Relaxed point defects in BaZrO3 (Pm-3m)

Each is one defect in a periodic cell, named by the atoms that it adds and removes. Nearby atoms may have rearranged, and its site needn't be the most stable one. Unless it was free, the lattice is the bulk crystal's, which may come from another functional.

One interstitial F atom (Ba12FO36Zr12, charge +1), loosely relaxed in r2SCAN:
61
Lattice="4.2051 8.4101 4.2051 4.2051 4.2051 -8.4101 -4.2051 8.4101 -4.2051" pbc="T T T"
O 0.045 10.437 -10.474
O 2.119 12.578 -10.459
O 2.124 6.323 -8.373
O 2.173 10.382 -8.386
Ba 0.05 12.547 -8.383
O 2.057 14.692 -8.412
F 4.266 6.085 -6.39
O 2.213 4.181 -6.319
Zr 2.016 6.216 -6.297
O 2.875 8.292 -6.301
O 6.24 8.341 -6.304
O -1.987 8.351 -6.318
O 1.419 8.381 -6.288
Zr -2.022 10.456 -6.301
Zr 2.156 10.489 -6.297
O 4.267 10.649 -6.285
O 0.025 10.658 -6.315
O 2.14 12.56 -6.316
O 0.048 14.666 -6.265
Zr 2.152 14.663 -6.301
O 4.25 14.668 -6.337
O 2.138 16.778 -6.287
Ba 4.183 16.777 -4.318
O 2.232 6.306 -4.234
O -2.055 10.449 -4.175
O 2.135 10.418 -4.207
O 6.382 10.448 -4.193
Ba 0.056 12.584 -4.214
Ba 4.237 12.554 -4.227
O 2.173 14.651 -4.201
O 2.121 18.885 -4.202
Ba -0.023 8.35 -4.078
Ba 4.315 8.391 -4.069
O 0.056 2.046 -2.06
O 2.099 4.176 -2.127
Zr -2.061 6.264 -2.078
O 0.043 6.282 -2.132
Zr 2.161 6.272 -2.107
O 2.148 8.37 -2.08
Zr -1.949 10.472 -2.077
O 0.042 10.456 -2.061
Zr 2.18 10.469 -2.089
O 4.258 10.502 -2.121
Zr 6.366 10.482 -2.092
O 2.061 12.547 -2.097
O 0.036 14.671 -2.11
Zr 2.129 14.654 -2.093
O 4.218 14.456 -2.041
Ba 0.115 4.17 -0.114
O 2.131 6.258 -0.001
Ba 0.077 8.344 0.034
Ba 4.254 8.356 0.031
O 2.182 10.449 0.011
Ba 4.232 12.54 0.035
Ba 0.074 12.585 0.024
O 2.102 14.699 0.014
Ba 0.052 16.744 -0.023
Zr 2.12 6.255 2.109
O 2.197 8.372 2.138
Zr 2.164 10.462 2.119
O 2.162 12.571 2.064

One interstitial F atom (Ba12FO36Zr12, atomic moments summing to 0.9 μB), loosely relaxed in r2SCAN:
61
Lattice="4.2051 8.4101 4.2051 4.2051 4.2051 -8.4101 -4.2051 8.4101 -4.2051" pbc="T T T"
O 0.001 10.505 -10.496
O 2.174 8.388 -10.413
O 2.133 16.844 -10.374
Ba 0.138 8.414 -8.464
Ba 4.216 8.414 -8.385
O 2.089 10.527 -8.404
Ba 0.005 12.609 -8.393
Ba 4.177 12.618 -8.398
O 2.094 14.698 -8.387
Ba 4.191 16.819 -8.387
O 2.057 4.226 -6.284
Zr 2.089 6.323 -6.272
O 4.199 6.296 -6.288
O 2.153 8.412 -6.301
O -0.012 10.422 -6.257
Zr -2.097 10.489 -6.271
Zr 2.109 10.512 -6.308
O 4.204 10.51 -6.292
Zr 6.299 10.511 -6.264
O 2.084 12.598 -6.32
O 6.249 12.615 -6.31
O -0.005 14.71 -6.278
Zr 2.106 14.715 -6.278
O 4.213 14.744 -6.31
Zr 6.316 14.709 -6.293
O 2.075 16.82 -6.257
O -0.018 6.404 -6.24
F -2.105 8.431 -5.119
O 2.113 2.255 -4.186
Ba 0.009 4.204 -4.177
O 2.116 6.334 -4.174
Ba 4.237 8.406 -4.185
O 2.116 10.505 -4.185
O 6.293 10.547 -4.159
O -2.103 10.798 -4.163
Ba 0.012 12.621 -4.18
Ba 4.182 12.622 -4.188
O 2.127 14.562 -4.2
O 6.279 14.696 -4.176
Ba 0.199 8.422 -4.096
Ba 8.208 12.611 -4.093
O 2.11 16.805 -2.924
O 2.097 4.179 -2.134
Zr -2.09 6.315 -2.137
O 0.014 6.318 -2.08
Zr 2.112 6.269 -2.071
O -2.085 8.413 -2.139
O 2.105 8.41 -2.052
Zr -2.105 10.52 -2.111
O 0.009 10.513 -2.072
Zr 2.106 10.549 -2.081
O 4.194 10.514 -2.072
O 2.095 12.642 -2.133
Zr 2.1 14.741 -2.076
O 0.013 14.817 -2.059
Zr 6.292 10.502 -2.033
O 2.111 6.26 0.031
Ba 4.069 8.398 -0.039
O 2.123 10.549 0.021
O 2.092 14.456 0.029
O 4.226 10.398 2.154

One interstitial F atom (Ba26FO78Zr26, charge -1), relaxed in r2SCAN:
131
Lattice="12.6152 4.2051 0 0 12.6152 -4.2051 4.2051 0 12.6152" pbc="T T T"
O 6.329 14.715 -4.193
O 6.302 8.4 -2.085
Zr 2.102 10.499 -2.141
O 4.216 10.518 -2.095
Zr 6.325 10.49 -2.069
O 8.419 10.48 -2.087
Zr 10.522 10.504 -2.099
O 2.1 12.608 -2.084
O 6.344 12.611 -2.076
O 10.5 12.608 -2.087
O 8.409 14.713 -2.081
Zr 10.496 14.701 -2.076
O 12.602 14.722 -2.095
O 2.102 8.378 -2.009
O 2.099 2.363 0.022
Ba 4.173 4.176 -0.02
Ba 8.378 4.205 0.007
O 2.099 6.245 0.018
O 6.318 6.27 -0.01
O 10.484 6.303 0.012
Ba 4.187 8.408 -0.004
Ba 8.404 8.406 0.014
Ba 12.646 8.377 -0.021
O 2.095 10.502 0.001
O 6.313 10.52 0.007
O 10.512 10.504 0.001
Ba 4.199 12.614 0.003
Ba 8.393 12.607 0.02
Ba 12.636 12.603 -0.008
O 10.515 14.718 0.009
Ba 12.391 4.205 0.108
O 6.304 8.4 2.002
Zr 2.1 2.094 2.064
O 4.213 2.085 2.11
Zr 6.319 2.119 2.139
O 6.314 4.206 2.12
O 10.478 4.205 2.132
Zr 2.105 6.292 2.117
O 4.201 6.309 2.104
Zr 6.295 6.319 2.094
O 8.4 6.317 2.114
Zr 10.488 6.325 2.131
O 12.6 6.294 2.109
O 2.088 8.407 2.092
O 10.51 8.411 2.111
Zr 2.094 10.502 2.081
O 4.196 10.519 2.096
Zr 6.304 10.511 2.138
O 8.415 10.52 2.096
Zr 10.524 10.508 2.093
O 12.616 10.504 2.113
O 6.304 12.622 2.125
O 10.541 12.616 2.077
Zr 10.519 14.724 2.099
O 12.613 14.722 2.112
O 2.101 4.212 2.214
Ba 4.112 12.62 4.132
Ba 8.496 12.616 4.134
O 2.091 2.104 4.207
O 6.308 2.105 4.214
Ba 4.207 4.205 4.214
Ba 8.392 4.221 4.226
Ba 12.631 4.209 4.201
O 10.512 6.313 4.218
O 6.3 6.356 4.189
Ba 4.228 8.432 4.227
Ba 8.37 8.439 4.233
Ba 12.625 8.406 4.203
O 6.305 10.273 4.183
O 10.514 10.518 4.209
O 14.709 10.547 4.223
Ba 12.63 12.613 4.206
O 10.512 14.711 4.208
O 14.714 14.717 4.208
O 6.303 12.615 5.38
O 6.307 4.241 6.225
O 4.195 2.106 6.299
Zr 6.304 2.126 6.345
O 8.415 2.104 6.3
O 10.518 4.21 6.306
O 14.681 4.207 6.281
O 4.201 6.318 6.318
O 8.408 6.317 6.311
Zr 10.504 6.313 6.319
O 12.607 6.335 6.313
Zr 14.707 6.318 6.288
Zr 6.303 6.363 6.299
O 6.303 8.448 6.282
O 10.482 8.422 6.319
O 14.717 8.418 6.304
Zr 10.518 10.517 6.311
O 12.618 10.506 6.31
Zr 14.722 10.517 6.317
O 4.207 10.617 6.339
O 8.403 10.616 6.339
Zr 6.305 10.696 6.304
O 10.582 12.613 6.327
O 14.734 12.63 6.329
Zr 10.514 14.707 6.31
O 12.613 14.717 6.306
Zr 14.711 14.726 6.308
F 6.308 12.619 7.633
O 6.304 2.345 8.39
Ba 4.241 4.196 8.425
Ba 8.366 4.197 8.427
Ba 12.605 4.206 8.408
O 6.307 6.325 8.408
O 10.528 6.304 8.413
O 14.71 6.302 8.411
Ba 4.244 8.428 8.396
Ba 8.369 8.428 8.397
Ba 12.615 8.41 8.412
O 6.305 10.255 8.431
O 10.538 10.516 8.424
O 14.693 10.515 8.418
Ba 12.638 12.613 8.419
O 14.692 14.723 8.425
Ba 8.632 12.608 8.52
Zr 6.304 1.921 10.509
O 4.207 1.996 10.548
O 8.402 1.998 10.546
O 6.305 4.171 10.48
O 10.493 4.188 10.505
O 14.642 4.206 10.532
O 4.204 6.301 10.513
Zr 6.307 6.258 10.519
O 8.409 6.295 10.512
Zr 10.503 6.3 10.512
O 12.608 6.314 10.51
Zr 14.709 6.302 10.512
O 14.748 8.396 10.512
